Relaxed point defects in GaAs (P63mc)

Each is one defect in a periodic cell, named by the atoms that it adds and removes. Nearby atoms may have rearranged, and its site needn't be the most stable one. Unless it was free, the lattice is the bulk crystal's, which may come from another functional.

One interstitial H atom (As12Ga12H), relaxed in LDA with the lattice free:
25
Lattice="-5.963 -3.4252 0.0083 5.9629 -3.4252 0.0084 0.0001 -0.0316 13.0105" pbc="T T T"
Ga -2.063 -3.458 0.042
Ga 2.073 -3.458 0.042
As 0.005 -0.04 2.398
As -1.988 -3.449 2.457
As 1.998 -3.449 2.457
Ga 0.005 -4.601 3.245
Ga -1.973 -1.157 3.26
Ga 1.983 -1.157 3.26
As 0.005 -4.577 5.693
As -1.975 -1.154 5.695
As 1.984 -1.154 5.695
Ga 0.005 -6.854 6.523
Ga -1.988 -3.444 6.502
Ga 1.998 -3.444 6.502
As 0.005 -6.818 8.947
As -2 -3.415 8.923
As 2.009 -3.415 8.923
Ga 0.005 -2.27 9.655
Ga -1.977 -5.685 9.765
Ga 1.987 -5.685 9.765
H 0.005 -4.182 11.5
As 0.005 -2.613 12.079
As -3.997 -2.337 12.189
As 4.007 -2.337 12.189
Ga 0.005 -0.104 12.964
